Relaxed structures from a DFT study of Sn on Si's site at the coherent twin boundary on (111) in SiC (F-43m)

They can include metastable forms and reference structures, such as a clean host or a free molecule. Learned potentials proposed many of the starting structures, and made any amorphous part.

A guest at one site (C168Si167Sn), relaxed in r2SCAN:
336
Lattice="9.2414 -5.3355 0 0 10.671 0 0 0 35.2273" pbc="T T T"
C 4.613 -2.663 1.863
C 7.699 -2.668 1.868
C -0.001 0.001 1.87
C 3.079 0.002 1.868
C 6.16 0.001 1.872
C 1.541 2.667 1.868
C 4.627 2.672 1.863
C 7.702 2.668 1.868
C -0.001 5.328 1.863
C 3.08 5.336 1.872
C 6.161 5.338 1.868
C 1.538 8.003 1.868
Si 6.151 -3.551 2.485
Si 1.539 -0.889 2.497
Si 4.617 -0.887 2.497
Si 7.7 -0.892 2.497
Si -0.001 1.779 2.497
Si 3.09 1.785 2.485
Si 6.164 1.78 2.497
Si 1.54 4.443 2.497
Si 4.623 4.449 2.497
Si 7.701 4.447 2.497
Si -0.001 7.103 2.485
Si 3.077 7.116 2.497
C 6.139 -3.544 4.361
C 1.538 -0.888 4.387
C 4.615 -0.884 4.386
C 7.699 -0.896 4.386
C 0 1.777 4.387
C 3.101 1.791 4.361
C 6.168 1.781 4.386
C 1.542 4.44 4.386
C 7.703 4.448 4.387
C 4.626 4.452 4.386
C 0 7.09 4.361
C 3.073 7.116 4.386
Si 7.67 -4.428 4.984
Si 3.077 -1.776 5.017
Si 6.152 -1.774 5.012
Si 1.57 0.907 4.984
Si 4.629 0.895 5.012
Si 7.702 0.88 5.012
Si 0 3.553 5.017
Si 3.089 3.562 5.012
Si 6.164 3.56 5.017
Si 1.539 6.215 5.012
Si 4.612 6.231 5.012
Si 0 8.858 4.984
C 7.538 -4.352 6.837
C 1.703 0.984 6.837
C 0 8.705 6.837
C 3.071 -1.773 6.908
C 6.136 -1.757 6.903
C 4.651 0.901 6.903
C 7.696 0.857 6.903
C 0 3.546 6.908
C 3.106 3.578 6.903
C 6.171 3.563 6.908
C 1.546 6.193 6.903
C 4.59 6.236 6.903
Si 4.61 -2.661 7.539
Si 7.666 -2.637 7.534
Sn 0 0 7.544
Si 3.125 0.016 7.534
Si 6.161 0 7.539
Si 7.693 2.622 7.534
Si 1.576 2.698 7.534
Si 4.631 2.674 7.539
Si 0 5.324 7.539
Si 3.081 5.336 7.539
Si 6.117 5.351 7.534
Si 1.549 7.958 7.534
C 4.618 -2.666 9.435
C 7.698 -2.671 9.435
C 3.08 0.005 9.435
C 6.161 0 9.437
C 1.544 2.665 9.435
C 4.624 2.67 9.435
C 7.706 2.667 9.435
C 0 5.332 9.435
C 3.081 5.336 9.437
C 6.162 5.34 9.435
C 1.536 8.002 9.435
C 0.001 0 9.638
Si 7.685 -4.436 10.112
Si 3.078 -1.777 10.061
Si 6.158 -1.778 10.065
Si 1.558 0.899 10.112
Si 4.623 0.892 10.065
Si 7.703 0.887 10.065
Si 0 3.554 10.061
Si 3.084 3.558 10.065
Si 6.164 3.559 10.061
Si 1.539 6.222 10.065
Si 4.619 6.227 10.065
Si 0.001 8.873 10.112
C 7.687 -4.438 11.987
C 3.079 -1.777 11.952
C 6.159 -1.778 11.954
C 1.556 0.898 11.988
C 4.623 0.892 11.954
C 7.703 0.887 11.954
C 0.001 3.555 11.952
C 3.084 3.558 11.954
C 6.164 3.558 11.952
C 1.54 6.222 11.954
C 4.62 6.227 11.954
C 0.001 8.876 11.988
Si 6.152 -3.552 12.598
Si 1.543 -0.89 12.595
Si 4.62 -0.887 12.582
Si 7.701 -0.891 12.582
Si 0.001 1.781 12.595
Si 3.09 1.784 12.598
Si 6.164 1.779 12.582
Si 1.542 4.444 12.582
Si 4.623 4.448 12.582
Si 7.7 4.445 12.595
Si 0.001 7.103 12.598
Si 3.079 7.115 12.582
C 6.156 -3.553 14.481
C 1.542 -0.89 14.479
C 4.62 -0.888 14.47
C 7.702 -0.891 14.47
C 0.001 1.78 14.479
C 3.087 1.782 14.481
C 6.163 1.779 14.47
C 1.541 4.445 14.47
C 4.623 4.447 14.47
C 7.701 4.446 14.479
C 0.001 7.107 14.481
C 3.08 7.115 14.47
Si 4.618 -2.665 15.102
Si 7.7 -2.667 15.102
Si 0.001 0 15.103
Si 3.083 0.002 15.102
Si 6.162 0 15.097
Si 1.543 2.669 15.102
Si 4.625 2.67 15.102
Si 7.702 2.666 15.102
Si 0.001 5.331 15.102
Si 3.081 5.336 15.097
Si 6.16 5.337 15.102
Si 1.541 8.002 15.102
C 4.619 -2.666 16.988
C 7.701 -2.667 16.988
C 0.001 0 16.988
C 3.082 0.001 16.988
C 6.162 0 16.984
C 1.542 2.669 16.988
C 4.624 2.67 16.988
C 7.702 2.667 16.988
C 0.001 5.333 16.988
C 3.081 5.336 16.984
C 6.161 5.336 16.988
C 1.541 8.003 16.988
Si 7.702 -4.446 17.614
Si 3.08 -1.778 17.615
Si 6.161 -1.778 17.613
Si 1.541 0.89 17.614
Si 4.622 0.89 17.613
Si 7.702 0.889 17.613
Si 0.001 3.556 17.615
Si 3.082 3.558 17.613
Si 6.163 3.558 17.615
Si 1.541 6.224 17.613
Si 4.621 6.226 17.613
Si 0.001 8.893 17.614
C 7.702 -4.446 19.5
C 3.081 -1.778 19.501
C 6.161 -1.778 19.499
C 1.541 0.89 19.5
C 4.622 0.89 19.499
C 7.702 0.889 19.499
C 0.001 3.557 19.501
C 3.081 3.558 19.499
C 6.162 3.558 19.501
C 1.541 6.225 19.499
C 4.621 6.226 19.499
C 0.001 8.893 19.5
Si 6.161 -3.556 20.126
Si 1.541 -0.889 20.127
Si 4.621 -0.888 20.127
Si 7.702 -0.889 20.127
Si 0.001 1.779 20.127
Si 3.081 1.779 20.126
Si 6.162 1.779 20.127
Si 1.541 4.447 20.127
Si 4.621 4.447 20.127
Si 7.702 4.447 20.127
Si 0.001 7.114 20.126
Si 3.081 7.115 20.127
C 6.161 -3.556 22.012
C 1.54 -0.888 22.013
C 4.621 -0.888 22.012
C 7.701 -0.889 22.012
C 0 1.779 22.013
C 3.081 1.779 22.012
C 6.161 1.779 22.012
C 1.541 4.447 22.012
C 4.621 4.447 22.012
C 7.701 4.447 22.013
C 0 7.115 22.012
C 3.081 7.115 22.012
Si 4.621 -2.667 22.639
Si 7.701 -2.667 22.639
Si 0 0.001 22.639
Si 3.081 0.001 22.639
Si 6.161 0.001 22.639
Si 1.54 2.668 22.639
Si 4.621 2.669 22.639
Si 7.701 2.668 22.639
Si 0 5.336 22.639
Si 3.081 5.336 22.639
Si 6.161 5.336 22.639
Si 1.54 8.004 22.639
C 4.62 -2.667 24.524
C 7.701 -2.667 24.524
C 0 0.001 24.524
C 3.08 0.001 24.524
C 6.161 0.001 24.524
C 1.54 2.669 24.524
C 4.621 2.669 24.524
C 7.701 2.668 24.524
C 0 5.336 24.524
C 3.08 5.336 24.524
C 6.161 5.336 24.524
C 1.54 8.004 24.524
Si 7.701 -4.445 25.155
Si 3.08 -1.778 25.155
Si 6.161 -1.778 25.155
Si 1.54 0.89 25.155
Si 4.62 0.89 25.155
Si 7.701 0.89 25.155
Si 0 3.558 25.155
Si 3.08 3.558 25.155
Si 6.161 3.558 25.155
Si 1.54 6.225 25.155
Si 4.62 6.226 25.155
Si 0 8.893 25.155
C 7.7 -4.445 27.046
C 3.08 -1.778 27.046
C 6.16 -1.778 27.046
C 1.54 0.89 27.046
C 4.62 0.89 27.046
C 7.701 0.89 27.046
C -0.001 3.558 27.046
C 3.08 3.558 27.046
C 6.16 3.558 27.046
C 1.54 6.225 27.046
C 4.62 6.226 27.046
C -0.001 8.893 27.046
Si 4.62 -2.667 27.671
Si 7.7 -2.667 27.671
Si -0.001 0.001 27.671
Si 3.08 0.001 27.671
Si 6.16 0.001 27.671
Si 1.54 2.669 27.671
Si 4.62 2.669 27.671
Si 7.701 2.668 27.671
Si -0.001 5.336 27.671
Si 3.08 5.336 27.671
Si 6.16 5.336 27.671
Si 1.54 8.004 27.671
C 4.62 -2.667 29.557
C 7.7 -2.667 29.557
C -0.001 0.001 29.556
C 3.08 0.001 29.557
C 6.16 0.001 29.557
C 1.54 2.668 29.557
C 4.62 2.668 29.557
C 7.7 2.668 29.557
C -0.001 5.336 29.557
C 3.08 5.336 29.557
C 6.16 5.336 29.557
C 1.539 8.004 29.557
Si 6.16 -3.556 30.184
Si 1.539 -0.888 30.183
Si 4.62 -0.888 30.184
Si 7.7 -0.889 30.184
Si -0.001 1.779 30.183
Si 3.08 1.779 30.184
Si 6.16 1.779 30.184
Si 1.54 4.447 30.184
Si 4.62 4.447 30.184
Si 7.701 4.447 30.183
Si -0.001 7.115 30.184
Si 3.08 7.115 30.184
C 6.16 -3.556 32.07
C 1.539 -0.888 32.069
C 4.62 -0.888 32.07
C 7.7 -0.889 32.07
C -0.001 1.779 32.069
C 3.08 1.779 32.07
C 6.16 1.779 32.07
C 1.539 4.447 32.07
C 4.62 4.447 32.07
C 7.701 4.447 32.069
C -0.001 7.115 32.07
C 3.079 7.115 32.07
Si 7.7 -4.446 32.696
Si 3.079 -1.777 32.695
Si 6.16 -1.778 32.697
Si 1.539 0.89 32.696
Si 4.62 0.89 32.697
Si 7.7 0.89 32.697
Si -0.001 3.557 32.695
Si 3.08 3.558 32.697
Si 6.161 3.558 32.695
Si 1.54 6.225 32.697
Si 4.62 6.225 32.697
Si -0.001 8.893 32.696
C 7.701 -4.446 34.582
C 3.078 -1.777 34.58
C 6.16 -1.778 34.583
C 1.539 0.89 34.582
C 4.62 0.89 34.583
C 7.7 0.889 34.583
C -0.001 3.556 34.58
C 3.08 3.558 34.583
C 6.162 3.559 34.58
C 1.539 6.225 34.583
C 4.619 6.226 34.583
C -0.001 8.893 34.582
Si 4.617 -2.665 35.207
Si 7.701 -2.667 35.209
Si -0.001 0.001 35.21
Si 3.079 0.001 35.209
Si 6.16 0.001 35.211
Si 1.539 2.668 35.209
Si 4.623 2.67 35.207
Si 7.701 2.669 35.209
Si -0.001 5.332 35.207
Si 3.08 5.336 35.211
Si 6.16 5.336 35.209
Si 1.539 8.004 35.209

A guest at one site (C168Si167Sn), relaxed in r2SCAN:
336
Lattice="9.2414 -5.3355 0 0 10.671 0 0 0 35.2273" pbc="T T T"
C 4.62 -2.667 1.868
C 7.702 -2.668 1.87
C 0 0 1.871
C 3.08 0 1.871
C 6.16 0.001 1.868
C 1.54 2.668 1.871
C 4.62 2.668 1.87
C 7.702 2.668 1.868
C 0 5.335 1.868
C 3.081 5.335 1.868
C 6.162 5.336 1.868
C 1.54 8.004 1.87
Si 6.16 -3.556 2.494
Si 1.54 -0.888 2.499
Si 4.621 -0.889 2.496
Si 7.7 -0.888 2.494
Si 0.001 1.778 2.499
Si 3.08 1.778 2.499
Si 6.162 1.78 2.494
Si 1.54 4.447 2.496
Si 4.622 4.447 2.494
Si 7.701 4.446 2.496
Si 0 7.113 2.494
Si 3.08 7.113 2.494
C 6.158 -3.554 4.379
C 1.54 -0.889 4.387
C 4.621 -0.889 4.382
C 7.698 -0.887 4.379
C 0 1.779 4.387
C 3.08 1.779 4.387
C 6.164 1.781 4.379
C 1.54 4.447 4.382
C 4.624 4.448 4.379
C 7.701 4.447 4.382
C 0 7.111 4.379
C 3.08 7.111 4.379
Si 7.695 -4.444 5.005
Si 6.16 -1.777 5.01
Si 9.236 -1.774 5.005
Si 1.54 0.89 5.023
Si 4.626 0.892 5.005
Si 7.701 0.89 5.008
Si 3.085 3.561 5.005
Si 6.162 3.558 5.01
Si 9.24 3.551 5.005
Si 1.54 6.224 5.01
Si 4.621 6.225 5.008
Si 3.081 8.887 5.005
C 6.161 -1.778 6.899
C 9.232 -1.769 6.885
C 1.54 0.89 6.926
C 4.633 0.893 6.885
C 7.701 0.89 6.894
C 9.238 3.545 6.885
C 3.09 3.567 6.885
C 6.161 3.557 6.899
C 1.54 6.225 6.899
C 4.621 6.225 6.894
C 7.688 6.229 6.885
C 3.084 8.88 6.885
Si 7.702 -2.668 7.528
Si 3.112 -0.018 7.506
Si 6.168 0 7.532
Si 9.238 0.007 7.532
Si 1.54 2.705 7.506
Si 4.62 2.668 7.528
Si 7.696 2.662 7.532
Si 3.083 5.343 7.532
Si 6.153 5.335 7.532
Si 9.209 5.318 7.506
Si 1.54 8.005 7.528
Si 4.625 7.998 7.532
C 7.709 -2.672 9.426
C 3.243 -0.094 9.365
C 6.191 -0.007 9.429
C 9.233 0.031 9.429
C 7.679 2.646 9.429
C 4.613 2.664 9.426
C 1.54 2.857 9.365
C 9.078 5.242 9.365
C 6.131 5.328 9.429
C 3.088 5.366 9.429
C 1.54 8.013 9.426
C 4.642 7.982 9.429
Si 6.168 -1.782 10.056
Si 9.228 -1.735 10.053
Sn 1.54 0.89 10.069
Si 4.664 0.88 10.053
Si 7.701 0.89 10.061
Si 9.211 3.524 10.053
Si 3.094 3.6 10.053
Si 6.153 3.553 10.056
Si 1.54 6.234 10.056
Si 4.62 6.225 10.061
Si 7.657 6.215 10.053
Si 3.111 8.86 10.053
C 7.702 -4.445 11.949
C 3.079 -1.778 11.949
C 6.161 -1.778 11.947
C 4.62 0.89 11.949
C 0 3.557 11.949
C 3.08 3.557 11.949
C 6.16 3.557 11.947
C 1.54 6.226 11.947
C 0 8.894 11.949
C 7.701 0.89 11.952
C 4.62 6.225 11.952
C 1.54 0.89 12.159
Si 6.16 -3.556 12.581
Si 9.224 -3.547 12.627
Si 4.621 -0.889 12.579
Si 7.7 -0.888 12.581
Si 3.097 1.789 12.627
Si 6.161 1.78 12.581
Si 1.54 4.447 12.579
Si 4.622 4.447 12.581
Si 7.7 4.447 12.579
Si 0 7.113 12.581
Si 3.08 7.113 12.581
Si 1.54 9.762 12.627
C 6.159 -3.555 14.47
C 9.226 -3.548 14.503
C 4.619 -0.888 14.468
C 7.698 -0.889 14.47
C 3.095 1.788 14.503
C 6.162 1.781 14.47
C 1.54 4.446 14.468
C 4.623 4.447 14.47
C 7.702 4.447 14.468
C 0.001 7.112 14.47
C 3.079 7.112 14.47
C 1.54 9.765 14.503
Si 4.618 -2.667 15.098
Si 7.692 -2.662 15.114
Si 3.082 -0.001 15.109
Si 6.159 0.002 15.098
Si 9.24 -0.001 15.098
Si 1.54 2.671 15.109
Si 4.629 2.673 15.114
Si 7.703 2.668 15.098
Si 3.081 5.334 15.098
Si 6.162 5.338 15.098
Si 9.239 5.335 15.109
Si 1.54 7.993 15.114
C 4.619 -2.667 16.986
C 7.695 -2.664 16.997
C 3.081 0 16.994
C 6.159 0.001 16.986
C 1.54 2.67 16.994
C 4.626 2.672 16.997
C 7.702 2.669 16.986
C -0.001 5.335 16.986
C 3.08 5.335 16.986
C 6.162 5.337 16.986
C 9.24 5.335 16.994
C 1.54 7.997 16.997
Si 7.699 -4.445 17.618
Si 6.157 -1.776 17.618
Si 9.239 -1.778 17.618
Si 1.54 0.89 17.618
Si 4.622 0.891 17.618
Si 7.701 0.89 17.613
Si 3.082 3.558 17.618
Si 6.164 3.56 17.618
Si 1.54 6.221 17.618
Si 4.62 6.225 17.613
Si 0 8.891 17.618
Si 3.08 8.891 17.618
C 7.7 -4.446 19.503
C 3.08 -1.779 19.503
C 6.158 -1.777 19.504
C 9.24 -1.778 19.503
C 1.54 0.89 19.503
C 4.621 0.89 19.503
C 7.701 0.89 19.5
C 3.081 3.558 19.503
C 6.163 3.559 19.504
C 1.54 6.223 19.504
C 4.62 6.225 19.5
C 0 8.892 19.503
Si 6.16 -3.556 20.129
Si 1.54 -0.889 20.13
Si 4.619 -0.888 20.131
Si 7.7 -0.888 20.129
Si -0.001 1.779 20.13
Si 3.08 1.779 20.13
Si 6.161 1.779 20.129
Si 1.54 4.446 20.131
Si 4.621 4.447 20.129
Si 7.702 4.447 20.131
Si 0 7.113 20.129
Si 3.08 7.113 20.129
C 6.16 -3.557 22.015
C 1.54 -0.889 22.015
C 4.62 -0.889 22.016
C 7.7 -0.889 22.015
C 0 1.779 22.015
C 3.08 1.779 22.015
C 6.161 1.779 22.015
C 1.54 4.446 22.016
C 4.621 4.447 22.015
C 7.701 4.447 22.016
C 0 7.114 22.015
C 3.08 7.114 22.015
Si 4.62 -2.667 22.642
Si 7.701 -2.667 22.641
Si 0 0 22.642
Si 3.08 0 22.642
Si 6.16 0.001 22.642
Si 1.54 2.668 22.642
Si 4.621 2.668 22.641
Si 7.701 2.668 22.642
Si 0 5.336 22.642
Si 3.08 5.336 22.642
Si 6.161 5.336 22.642
Si 1.54 8.003 22.641
C 4.62 -2.668 24.527
C 7.701 -2.667 24.527
C 0 0 24.527
C 3.08 0 24.527
C 6.161 0 24.527
C 1.54 2.668 24.527
C 4.621 2.668 24.527
C 7.701 2.668 24.527
C 0 5.336 24.527
C 3.08 5.336 24.527
C 6.161 5.336 24.527
C 1.54 8.003 24.527
Si 7.701 -4.446 25.158
Si 3.08 -1.778 25.158
Si 6.161 -1.778 25.158
Si 1.54 0.89 25.158
Si 4.62 0.89 25.158
Si 7.701 0.89 25.158
Si 0 3.557 25.158
Si 3.08 3.557 25.158
Si 6.161 3.557 25.158
Si 1.54 6.225 25.158
Si 4.62 6.225 25.158
Si 0 8.893 25.158
C 7.701 -4.446 27.049
C 3.08 -1.778 27.049
C 6.161 -1.778 27.049
C 1.54 0.889 27.049
C 4.621 0.89 27.049
C 7.701 0.889 27.049
C 0 3.557 27.049
C 3.08 3.557 27.049
C 6.161 3.557 27.049
C 1.54 6.225 27.049
C 4.621 6.225 27.049
C 0 8.893 27.049
Si 4.621 -2.668 27.674
Si 7.701 -2.668 27.674
Si 0 0 27.674
Si 3.08 0 27.674
Si 6.161 0 27.674
Si 1.54 2.668 27.674
Si 4.621 2.668 27.674
Si 7.701 2.668 27.674
Si 0 5.336 27.674
Si 3.08 5.336 27.674
Si 6.161 5.336 27.674
Si 1.54 8.004 27.674
C 4.621 -2.668 29.559
C 7.701 -2.668 29.559
C 0 0 29.559
C 3.08 0 29.559
C 6.161 0 29.559
C 1.54 2.668 29.559
C 4.621 2.668 29.559
C 7.701 2.668 29.559
C 0 5.336 29.559
C 3.08 5.336 29.559
C 6.161 5.336 29.559
C 1.54 8.004 29.559
Si 6.161 -3.557 30.186
Si 1.54 -0.889 30.186
Si 4.621 -0.889 30.186
Si 7.701 -0.889 30.186
Si 0 1.779 30.186
Si 3.08 1.779 30.186
Si 6.161 1.779 30.186
Si 1.54 4.447 30.186
Si 4.621 4.446 30.186
Si 7.701 4.446 30.186
Si 0 7.114 30.186
Si 3.08 7.114 30.186
C 6.161 -3.557 32.072
C 1.54 -0.889 32.072
C 4.621 -0.889 32.072
C 7.701 -0.889 32.072
C 0 1.779 32.072
C 3.08 1.779 32.072
C 6.161 1.779 32.072
C 1.54 4.447 32.072
C 4.621 4.446 32.072
C 7.701 4.446 32.072
C 0 7.114 32.072
C 3.08 7.114 32.072
Si 7.701 -4.446 32.699
Si 3.08 -1.778 32.699
Si 6.161 -1.778 32.699
Si 1.54 0.89 32.699
Si 4.621 0.89 32.699
Si 7.701 0.89 32.698
Si 0 3.557 32.699
Si 3.08 3.557 32.699
Si 6.161 3.557 32.699
Si 1.54 6.225 32.699
Si 4.621 6.225 32.698
Si 0 8.893 32.699
C 7.702 -4.446 34.584
C 3.08 -1.778 34.584
C 6.161 -1.778 34.584
C 1.54 0.89 34.585
C 4.62 0.89 34.584
C 7.701 0.89 34.584
C 0 3.557 34.584
C 3.08 3.557 34.584
C 6.161 3.557 34.584
C 1.54 6.225 34.584
C 4.621 6.225 34.584
C 0 8.893 34.584
Si 4.62 -2.667 35.21
Si 7.702 -2.668 35.211
Si 0 0 35.212
Si 3.08 0 35.212
Si 6.161 0 35.21
Si 1.54 2.668 35.212
Si 4.62 2.668 35.211
Si 7.701 2.668 35.21
Si 0 5.336 35.21
Si 3.081 5.336 35.21
Si 6.161 5.336 35.21
Si 1.54 8.004 35.211
